Relaxed structures: P63/mmc InSe(0001) on P-4m2 AlInAs2(100) [zincblende (110)]

10 cells of InSe(0001) on 6 of AlInAs2(100), with [1-100] along [011]; the film is strained by +3.4% and +1.0% in the plane and −1.3% along its normal. The learned potential PET-MAD placed the film on the substrate, for up to three pairs of terminations. DFT then relaxed up to 6 Å on each side of the interface, with the rest of the substrate held and the rest of the film rigid, and the same atoms of each slab alone.

The strained slab of P63/mmc InSe(0001) alone (60 In and 60 Se atoms), relaxed in r2SCAN+rVV10:
120
Lattice="4.1398 5.8982 0 -16.5592 11.7964 0 0 0 35.84" pbc="T T F"
Se 1.932 2.923 6.956
Se -1.38 5.282 6.956
Se 2.346 7.052 6.956
Se -4.692 7.641 6.956
Se -0.966 9.411 6.956
Se -8.004 10.001 6.956
Se -4.278 11.77 6.956
Se -11.316 12.36 6.956
Se -7.59 14.129 6.956
Se -10.902 16.489 6.956
In 0.566 0.969 8.177
In -2.745 3.328 8.177
In 0.981 5.098 8.177
In -6.057 5.687 8.177
In -2.331 7.457 8.177
In -9.369 8.047 8.177
In -5.643 9.816 8.177
In -12.681 10.406 8.177
In -8.955 12.175 8.177
In -12.267 14.535 8.177
In 0.562 0.974 10.977
In -2.75 3.333 10.977
In 0.976 5.102 10.977
In -6.062 5.692 10.977
In -2.336 7.462 10.977
In -9.373 8.052 10.977
In -5.648 9.821 10.977
In -12.685 10.411 10.977
In -8.96 12.18 10.977
In -12.271 14.54 10.977
Se 1.925 2.928 12.191
Se -1.387 5.287 12.191
Se 2.339 7.057 12.191
Se -4.699 7.647 12.191
Se -0.973 9.416 12.191
Se -8.01 10.006 12.191
Se -4.285 11.775 12.191
Se -11.322 12.365 12.191
Se -7.596 14.135 12.191
Se -10.908 16.494 12.191
Se 0.569 0.983 15.299
Se -2.743 3.343 15.299
Se 0.983 5.112 15.299
Se -6.055 5.702 15.299
Se -2.329 7.471 15.299
Se -9.367 8.061 15.299
Se -5.641 9.831 15.299
Se -12.678 10.42 15.299
Se -8.953 12.19 15.299
Se -12.264 14.549 15.299
In 1.933 2.937 16.519
In -1.379 5.297 16.519
In 2.347 7.066 16.519
In -4.691 7.656 16.519
In -0.965 9.425 16.519
In -8.003 10.015 16.519
In -4.277 11.785 16.519
In -11.314 12.374 16.519
In -7.589 14.144 16.519
In -10.9 16.503 16.519
In 1.931 2.925 19.317
In -1.381 5.285 19.317
In 2.345 7.054 19.317
In -4.693 7.644 19.317
In -0.967 9.413 19.317
In -8.004 10.003 19.317
In -4.279 11.773 19.317
In -11.316 12.362 19.317
In -7.59 14.132 19.317
In -10.902 16.491 19.317
Se 0.565 0.97 20.537
Se -2.747 3.33 20.537
Se 0.979 5.099 20.537
Se -6.059 5.689 20.537
Se -2.333 7.458 20.537
Se -9.37 8.048 20.537
Se -5.644 9.818 20.537
Se -12.682 10.407 20.537
Se -8.956 12.177 20.537
Se -12.268 14.536 20.537
Se 1.928 2.926 23.645
Se -1.384 5.285 23.645
Se 2.342 7.055 23.645
Se -4.696 7.645 23.645
Se -0.97 9.414 23.645
Se -8.007 10.004 23.645
Se -4.282 11.773 23.645
Se -11.319 12.363 23.645
Se -7.593 14.133 23.645
Se -10.905 16.492 23.645
In 0.563 0.971 24.864
In -2.748 3.33 24.864
In 0.977 5.099 24.864
In -6.06 5.689 24.864
In -2.334 7.459 24.864
In -9.372 8.049 24.864
In -5.646 9.818 24.864
In -12.684 10.408 24.864
In -8.958 12.177 24.864
In -12.27 14.536 24.864
In 0.559 0.972 27.665
In -2.753 3.332 27.665
In 0.973 5.101 27.665
In -6.065 5.691 27.665
In -2.339 7.46 27.665
In -9.377 8.05 27.665
In -5.651 9.82 27.665
In -12.689 10.41 27.665
In -8.963 12.179 27.665
In -12.275 14.538 27.665
Se 1.923 2.928 28.884
Se -1.389 5.287 28.884
Se 2.337 7.057 28.884
Se -4.7 7.647 28.884
Se -0.975 9.416 28.884
Se -8.012 10.006 28.884
Se -4.287 11.775 28.884
Se -11.324 12.365 28.884
Se -7.598 14.135 28.884
Se -10.91 16.494 28.884

The interface (36 Al, 72 As, 96 In and 60 Se atoms), relaxed in r2SCAN+rVV10:
264
Lattice="4.1398 5.8982 0 -16.5592 11.7964 0 0 0 61.44" pbc="T T F"
As -2.072 4.076 6.514
As 2.068 4.076 6.514
As -10.351 9.975 6.514
As -6.211 9.975 6.514
As -2.072 9.975 6.514
As -10.351 15.873 6.514
In -4.142 5.458 7.169
In -0.002 5.458 7.169
In -12.421 11.356 7.169
In -8.281 11.356 7.169
In -4.142 11.357 7.169
In -12.421 17.255 7.169
Al -2.068 2.947 8.696
Al -10.348 8.846 8.696
Al -6.208 8.846 8.696
Al -2.068 8.846 8.696
Al -14.488 14.744 8.696
Al -10.348 14.744 8.696
As 0.001 1.599 8.76
As -8.278 7.498 8.76
As -4.139 7.498 8.76
As 0.001 7.498 8.76
As -12.418 13.396 8.76
As -8.278 13.396 8.76
As -2.066 4.267 10.818
As 2.074 4.267 10.818
As -10.346 10.165 10.818
As -6.206 10.165 10.818
As -2.066 10.165 10.818
As -10.346 16.063 10.818
In -4.135 5.884 10.856
In 0.004 5.884 10.856
In -12.415 11.782 10.856
In -8.275 11.782 10.856
In -4.136 11.782 10.856
In -12.415 17.68 10.856
As 0 1.601 12.901
Al -2.07 2.949 12.901
Al 2.07 2.949 12.901
As -8.28 7.499 12.901
As -4.14 7.499 12.901
As 0 7.499 12.901
Al -10.35 8.847 12.901
Al -6.21 8.847 12.901
Al -2.07 8.847 12.901
As -12.419 13.397 12.901
As -8.28 13.397 12.901
Al -10.35 14.745 12.901
In 0 0 14.971
As -2.07 4.297 14.971
As 2.07 4.297 14.971
In -8.28 5.898 14.971
In -4.14 5.898 14.971
In 0 5.898 14.971
As -10.35 10.195 14.971
As -6.21 10.195 14.971
As -2.07 10.195 14.971
In -12.419 11.796 14.971
In -8.28 11.796 14.971
As -10.35 16.094 14.971
As 0 1.601 17.041
Al -2.07 2.949 17.041
Al 2.07 2.949 17.041
As -8.28 7.499 17.041
As -4.14 7.499 17.041
As 0 7.499 17.041
Al -10.35 8.847 17.041
Al -6.21 8.847 17.041
Al -2.07 8.847 17.041
As -12.419 13.397 17.041
As -8.28 13.397 17.041
Al -10.35 14.745 17.041
In 0 0 19.111
As -2.07 4.297 19.111
As 2.07 4.297 19.111
In -8.28 5.898 19.111
In -4.14 5.898 19.111
In 0 5.898 19.111
As -10.35 10.195 19.111
As -6.21 10.195 19.111
As -2.07 10.195 19.111
In -12.419 11.796 19.111
In -8.28 11.796 19.111
As -10.35 16.094 19.111
As 0 1.601 21.181
Al -2.07 2.949 21.181
Al 2.07 2.949 21.181
As -8.28 7.499 21.181
As -4.14 7.499 21.181
As 0 7.499 21.181
Al -10.35 8.847 21.181
Al -6.21 8.847 21.181
Al -2.07 8.847 21.181
As -12.419 13.397 21.181
As -8.28 13.397 21.181
Al -10.35 14.745 21.181
In 0 0 23.251
As -2.07 4.297 23.251
As 2.07 4.297 23.251
In -8.28 5.898 23.251
In -4.14 5.898 23.251
In 0 5.898 23.251
As -10.35 10.195 23.251
As -6.21 10.195 23.251
As -2.07 10.195 23.251
In -12.419 11.796 23.251
In -8.28 11.796 23.251
As -10.35 16.094 23.251
Al -2.072 2.934 25.295
Al 2.066 2.94 25.294
Al -10.346 8.832 25.294
Al -6.206 8.841 25.297
Al -2.07 8.835 25.297
As -12.423 13.375 25.339
Al -10.348 14.731 25.292
As -0.001 1.57 25.359
As -8.274 7.474 25.351
As -4.142 7.47 25.36
As -0.002 7.467 25.358
As -8.279 13.365 25.363
As -2.083 4.321 27.345
As 2.064 4.331 27.344
As -10.342 10.219 27.343
As -6.198 10.233 27.347
As -10.358 16.112 27.345
As -2.067 10.214 27.355
In -0.004 0.035 27.527
In -8.263 5.938 27.512
In -4.143 5.936 27.53
In -0.015 5.93 27.524
In -12.422 11.818 27.478
In -8.273 11.83 27.535
Al -2.089 2.555 29.021
Al -2.078 8.443 29.03
Al -10.341 8.451 29.016
Al -6.198 8.463 29.018
Al -14.493 14.346 29.001
Al -10.347 14.333 29.008
As -8.261 7.365 29.748
As -12.425 13.228 29.716
As -0.011 1.481 29.754
As -0.012 7.348 29.77
As -4.148 7.355 29.777
As -8.27 13.263 29.775
Se -6.084 4.73 32.945
Se -2.735 2.408 33.002
Se 0.99 4.159 32.961
Se -2.342 6.51 32.981
Se -9.45 7.088 33.042
Se -5.693 8.873 32.972
Se -12.716 9.468 32.988
Se -9.012 11.202 32.982
Se -15.997 11.808 33.021
Se -12.292 13.609 33.097
In -0.371 2.212 34.207
In -3.727 4.571 34.205
In 0.022 6.329 34.187
In -7.053 6.897 34.182
In -3.314 8.683 34.187
In -10.372 9.278 34.24
In -6.667 11.018 34.229
In -13.656 11.618 34.249
In -9.905 13.394 34.224
In -13.243 15.793 34.261
In -0.406 2.196 37.003
In -3.726 4.555 37.004
In 0.008 6.322 36.994
In -7.033 6.912 36.992
In -3.311 8.684 36.995
In -10.351 9.276 37.019
In -6.626 11.039 37.014
In -13.657 11.629 37.023
In -9.926 13.401 37.011
In -13.249 15.765 37.029
Se -2.772 2.381 38.222
Se 0.954 4.15 38.222
Se -6.084 4.74 38.222
Se -2.358 6.509 38.222
Se -9.396 7.099 38.222
Se -5.67 8.868 38.222
Se -12.708 9.458 38.222
Se -8.982 11.228 38.222
Se -16.019 11.818 38.222
Se -12.294 13.587 38.222
Se -0.402 2.205 41.33
Se -3.714 4.564 41.33
Se 0.012 6.334 41.33
Se -7.026 6.924 41.33
Se -3.3 8.693 41.33
Se -10.338 9.283 41.33
Se -6.612 11.052 41.33
Se -13.65 11.642 41.33
Se -9.924 13.412 41.33
Se -13.236 15.771 41.33
In -2.764 2.39 42.55
In 0.962 4.159 42.55
In -6.076 4.749 42.55
In -2.35 6.518 42.55
In -9.388 7.108 42.55
In -5.662 8.878 42.55
In -12.7 9.468 42.55
In -8.974 11.237 42.55
In -16.012 11.827 42.55
In -12.286 13.596 42.55
In -2.766 2.378 45.348
In 0.96 4.147 45.348
In -6.078 4.737 45.348
In -2.352 6.506 45.348
In -9.39 7.096 45.348
In -5.664 8.866 45.348
In -12.702 9.456 45.348
In -8.976 11.225 45.348
In -16.013 11.815 45.348
In -12.288 13.584 45.348
Se -0.406 2.192 46.568
Se -3.718 4.551 46.568
Se 0.008 6.321 46.568
Se -7.03 6.911 46.568
Se -3.304 8.68 46.568
Se -10.342 9.27 46.568
Se -6.616 11.04 46.568
Se -13.653 11.629 46.568
Se -9.928 13.399 46.568
Se -13.24 15.758 46.568
Se -2.769 2.378 49.676
Se 0.957 4.148 49.676
Se -6.081 4.738 49.676
Se -2.355 6.507 49.676
Se -9.393 7.097 49.676
Se -5.667 8.866 49.676
Se -12.705 9.456 49.676
Se -8.979 11.226 49.676
Se -16.016 11.816 49.676
Se -12.291 13.585 49.676
In -0.408 2.192 50.896
In -3.72 4.552 50.896
In 0.006 6.321 50.896
In -7.032 6.911 50.896
In -3.306 8.681 50.896
In -10.344 9.27 50.896
In -6.618 11.04 50.896
In -13.655 11.63 50.896
In -9.93 13.399 50.896
In -13.241 15.758 50.896
In -0.413 2.194 53.696
In -3.725 4.554 53.696
In 0.001 6.323 53.696
In -7.036 6.913 53.696
In -3.311 8.682 53.696
In -10.348 9.272 53.696
In -6.622 11.042 53.696
In -13.66 11.632 53.696
In -9.934 13.401 53.696
In -13.246 15.76 53.696
Se -2.774 2.381 54.916
Se 0.952 4.15 54.916
Se -6.086 4.74 54.916
Se -2.36 6.509 54.916
Se -9.398 7.099 54.916
Se -5.672 8.869 54.916
Se -12.71 9.459 54.916
Se -8.984 11.228 54.916
Se -16.021 11.818 54.916
Se -12.295 13.587 54.916
